Relaxed crystal structures

PbSeO4 (P21/c), relaxed in r2SCAN+rVV10:
{"group": "P2_1/n", "cell": {"a": 7.107, "b": 7.376, "c": 6.927, "beta": 102.77}, "sites": [["Pb", "4e", 0.2823, 0.1486, 0.1001], ["Se", "4e", 0.304, 0.1643, 0.6213], ["O", "4e", 0.2632, 0.0026, 0.4545], ["O", "4e", 0.3803, 0.343, 0.5162], ["O", "4e", 0.4741, 0.1113, 0.8193], ["O", "4e", 0.116, 0.2072, 0.716]]}

Tl2SeO4 (Pnma), relaxed in r2SCAN+rVV10:
{"group": "Pnma", "cell": {"a": 7.884, "b": 5.899, "c": 10.892}, "sites": [["Tl", "4c", 0.0094, 0.25, 0.2149], ["Tl", "4c", 0.3322, 0.25, 0.9169], ["Se", "4c", 0.2881, 0.25, 0.5738], ["O", "4c", 0.2244, 0.25, 0.4285], ["O", "4c", 0.4966, 0.25, 0.5834], ["O", "8d", 0.21, 0.0196, 0.6392]]}

TiO(SeO4) (Pnma), relaxed in r2SCAN+rVV10:
{"group": "Pnma", "cell": {"a": 7.35, "b": 6.624, "c": 7.392}, "sites": [["Ti", "4c", 0.1465, 0.25, 0.2485], ["Se", "4c", 0.877, 0.25, 0.8642], ["O", "4c", 0.6875, 0.25, -0.016], ["O", "4c", 0.065, 0.25, 0.9867], ["O", "8d", 0.8825, 0.4466, 0.7321], ["O", "4c", 0.3692, 0.25, 0.1926]]}

TiO(SeO4) (P21/c), relaxed in r2SCAN+rVV10:
{"group": "P2_1/n", "cell": {"a": 7.418, "b": 7.335, "c": 6.61, "beta": 90.42}, "sites": [["Ti", "4e", 0.2478, 0.1467, 0.2513], ["Se", "4e", 0.8664, 0.8779, 0.2555], ["O", "4e", 0.9859, 0.688, 0.2489], ["O", "4e", 0.9876, 0.0658, 0.2783], ["O", "4e", 0.7247, 0.8677, 0.4421], ["O", "4e", 0.7464, 0.8994, 0.0492], ["O", "4e", 0.1925, 0.3699, 0.2393]]}

TiO(SeO4) (P21/c), relaxed in r2SCAN:
{"group": "P2_1/n", "cell": {"a": 7.635, "b": 7.354, "c": 6.621, "beta": 90.19}, "sites": [["Ti", "4e", 0.2426, 0.151, 0.2512], ["Se", "4e", 0.8762, 0.876, 0.2549], ["O", "4e", 0.9968, 0.6896, 0.2501], ["O", "4e", 0.9906, 0.0657, 0.275], ["O", "4e", 0.738, 0.8659, 0.4417], ["O", "4e", 0.7576, 0.8927, 0.0504], ["O", "4e", 0.1931, 0.3742, 0.2417]]}

TiO(SeO3) (P21/c), relaxed in r2SCAN+rVV10:
{"group": "P2_1/c", "cell": {"a": 3.828, "b": 9.853, "c": 8.117, "beta": 97.78}, "sites": [["Ti", "4e", 0.1141, -0.0058, 0.2052], ["Se", "4e", 0.2013, 0.2864, 0.0298], ["O", "4e", 0.5606, -0.0206, 0.203], ["O", "4e", -0.0162, 0.1295, 0.005], ["O", "4e", 0.1309, 0.1678, 0.3271], ["O", "4e", 0.1233, 0.8812, 0.4015]]}

MoO2(SeO3) (P21/m), relaxed in r2SCAN+rVV10:
{"group": "P2_1/m", "cell": {"a": 8.292, "b": 6.303, "c": 3.888, "beta": 103.94}, "sites": [["Mo", "2e", 0.7016, 0.25, 0.9213], ["Se", "2e", 0.1489, 0.25, 0.8909], ["O", "2e", 0.4942, 0.25, 0.7725], ["O", "2e", 0.7328, 0.25, 0.3825], ["O", "4f", 0.7363, 0.5508, 0.8556], ["O", "2e", 0.9816, 0.25, 0.0519]]}

TiO(SeO4) (P21/c), relaxed in r2SCAN+rVV10:
{"group": "P2_1/c", "cell": {"a": 7.596, "b": 7.278, "c": 7.359, "beta": 119.34}, "sites": [["Ti", "4e", 0.7489, 0.2593, 0.0267], ["Se", "4e", 0.7495, 0.8593, 0.2515], ["O", "4e", 0.7497, 0.3088, 0.2513], ["O", "4e", 0.9479, 0.7273, 0.3436], ["O", "4e", 0.5545, 0.7234, 0.1614], ["O", "4e", 0.7331, 0.986, 0.057], ["O", "4e", 0.7639, 0.979, 0.4487]]}

TiO(SeO4) (C2/c), relaxed in r2SCAN+rVV10:
{"group": "C2/c", "cell": {"a": 5.269, "b": 14.084, "c": 11.05, "beta": 118.7}, "sites": [["Ti", "4a", 0, 0, 0], ["Ti", "4e", 0, 0.8418, 0.25], ["Se", "8f", 0.5757, 0.1409, 0.0685], ["O", "8f", 0.9119, 0.0791, 0.8494], ["O", "8f", 0.4028, 0.0516, 0.0958], ["O", "8f", 0.3963, 0.1827, 0.9099], ["O", "8f", 0.8878, 0.1003, 0.0922], ["O", "8f", 0.6516, 0.2246, 0.1797]]}

TiO(SeO4) (Cc), relaxed in r2SCAN+rVV10:
{"group": "Cc", "cell": {"a": 5.268, "b": 14.088, "c": 11.055, "beta": 118.73}, "sites": [["Ti", "4a", 0.995, 0.0017, 0.991], ["Ti", "4a", 0.0019, 0.8416, 0.2421], ["Se", "4a", 0.5742, 0.1407, 0.0634], ["Se", "4a", 0.4226, 0.859, 0.9262], ["O", "4a", 0.9113, 0.0792, 0.8446], ["O", "4a", 0.0883, 0.9209, 0.1461], ["O", "4a", 0.3998, 0.0519, 0.0906], ["O", "4a", 0.5942, 0.9489, 0.8991], ["O", "4a", 0.3965, 0.1828, 0.9052], ["O", "4a", 0.6038, 0.8174, 0.0851], ["O", "4a", 0.8866, 0.0995, 0.0883], ["O", "4a", 0.1109, 0.8992, 0.9039], ["O", "4a", 0.6512, 0.2243, 0.1751], ["O", "4a", 0.3474, 0.7754, 0.8154]]}

TiO(SeO4) (P212121), relaxed in r2SCAN+rVV10:
{"group": "P2_12_12_1", "cell": {"a": 11.239, "b": 5.214, "c": 6.622}, "sites": [["Ti", "4a", 0.0529, 0.2493, 0.8975], ["Se", "4a", 0.1562, 0.7729, 0.2192], ["O", "4a", 0.0226, 0.9482, 0.7862], ["O", "4a", 0.0937, 0.5741, 0.0634], ["O", "4a", 0.1434, 0.071, 0.1413], ["O", "4a", 0.901, 0.2379, 0.0548], ["O", "4a", 0.2027, 0.3016, 0.7396]]}
